Relaxed structures: V6RuPd

In V6RuPd, every Ru atom was replaced by Co, Cu or Rh. Each began in the structure of V6RuPd, and the atoms and the lattice relaxed within its symmetry.

V6RuPd (Pm-3), relaxed in BEEF-vdW (VASP):
{"group": "Pm-3", "cell": {"a": 4.796}, "sites": [["Pd", "1b", 0.5, 0.5, 0.5], ["Ru", "1a", 0, 0, 0], ["V", "6f", 0, 0.5, 0.247]]}

V6RuPd (Pm-3), relaxed in LDA (GPAW):
{"group": "Pm-3", "cell": {"a": 4.692}, "sites": [["Pd", "1b", 0.5, 0.5, 0.5], ["Ru", "1a", 0, 0, 0], ["V", "6f", 0, 0.5, 0.2468]]}

V6RuPd (Pm-3), relaxed in SCAN (VASP):
{"group": "Pm-3", "cell": {"a": 4.745}, "sites": [["Pd", "1b", 0.5, 0.5, 0.5], ["Ru", "1a", 0, 0, 0], ["V", "6f", 0, 0.5, 0.2485]]}

V6RuPd (Pm-3), relaxed in HSE06 (our DFT code):
{"group": "Pm-3", "cell": {"a": 4.734}, "sites": [["Pd", "1b", 0.5, 0.5, 0.5], ["Ru", "1a", 0, 0, 0], ["V", "6f", 0, 0.5, 0.2471]]}

V6CoPd (Pm-3), relaxed in BEEF-vdW (VASP):
{"group": "Pm-3", "cell": {"a": 4.74}, "sites": [["Co", "1a", 0, 0, 0], ["Pd", "1b", 0.5, 0.5, 0.5], ["V", "6f", 0, 0.5, 0.2437]]}

V6CoPd (Pm-3), relaxed in LDA (GPAW):
{"group": "Pm-3", "cell": {"a": 4.633}, "sites": [["Co", "1a", 0, 0, 0], ["Pd", "1b", 0.5, 0.5, 0.5], ["V", "6f", 0, 0.5, 0.2424]]}

V6CoPd (Pm-3), relaxed in SCAN (VASP):
{"group": "Pm-3", "cell": {"a": 4.684}, "sites": [["Co", "1a", 0, 0, 0], ["Pd", "1b", 0.5, 0.5, 0.5], ["V", "6f", 0, 0.5, 0.2446]]}

V6CoPd (Pm-3), relaxed in HSE06 (our DFT code):
{"group": "Pm-3", "cell": {"a": 4.677}, "sites": [["Co", "1a", 0, 0, 0], ["Pd", "1b", 0.5, 0.5, 0.5], ["V", "6f", 0, 0.5, 0.242]]}

V6CuPd (Pm-3), relaxed in PBEsol (our DFT code):
{"group": "Pm-3", "cell": {"a": 4.702}, "sites": [["Cu", "1a", 0, 0, 0], ["Pd", "1b", 0.5, 0.5, 0.5], ["V", "6f", 0, 0.5, 0.2477]]}

V6CuPd (Pm-3), relaxed in BEEF-vdW (VASP):
{"group": "Pm-3", "cell": {"a": 4.773}, "sites": [["Cu", "1a", 0, 0, 0], ["Pd", "1b", 0.5, 0.5, 0.5], ["V", "6f", 0, 0.5, 0.2477]]}

V6CuPd (Pm-3), relaxed in LDA (GPAW):
{"group": "Pm-3", "cell": {"a": 4.66}, "sites": [["Cu", "1a", 0, 0, 0], ["Pd", "1b", 0.5, 0.5, 0.5], ["V", "6f", 0, 0.5, 0.2473]]}

V6CuPd (Pm-3), relaxed in SCAN (VASP):
{"group": "Pm-3", "cell": {"a": 4.717}, "sites": [["Cu", "1a", 0, 0, 0], ["Pd", "1b", 0.5, 0.5, 0.5], ["V", "6f", 0, 0.5, 0.2485]]}

V6CuPd (Pm-3), relaxed in HSE06 (our DFT code):
{"group": "Pm-3", "cell": {"a": 4.713}, "sites": [["Cu", "1a", 0, 0, 0], ["Pd", "1b", 0.5, 0.5, 0.5], ["V", "6f", 0, 0.5, 0.2468]]}

V6RhPd (Pm-3), relaxed in BEEF-vdW (VASP):
{"group": "Pm-3", "cell": {"a": 4.8}, "sites": [["Pd", "1b", 0.5, 0.5, 0.5], ["Rh", "1a", 0, 0, 0], ["V", "6f", 0, 0.5, 0.248]]}

V6RhPd (Pm-3), relaxed in LDA (GPAW):
{"group": "Pm-3", "cell": {"a": 4.695}, "sites": [["Pd", "1b", 0.5, 0.5, 0.5], ["Rh", "1a", 0, 0, 0], ["V", "6f", 0, 0.5, 0.2478]]}

V6RhPd (Pm-3), relaxed in SCAN (VASP):
{"group": "Pm-3", "cell": {"a": 4.746}, "sites": [["Pd", "1b", 0.5, 0.5, 0.5], ["Rh", "1a", 0, 0, 0], ["V", "6f", 0, 0.5, 0.2491]]}
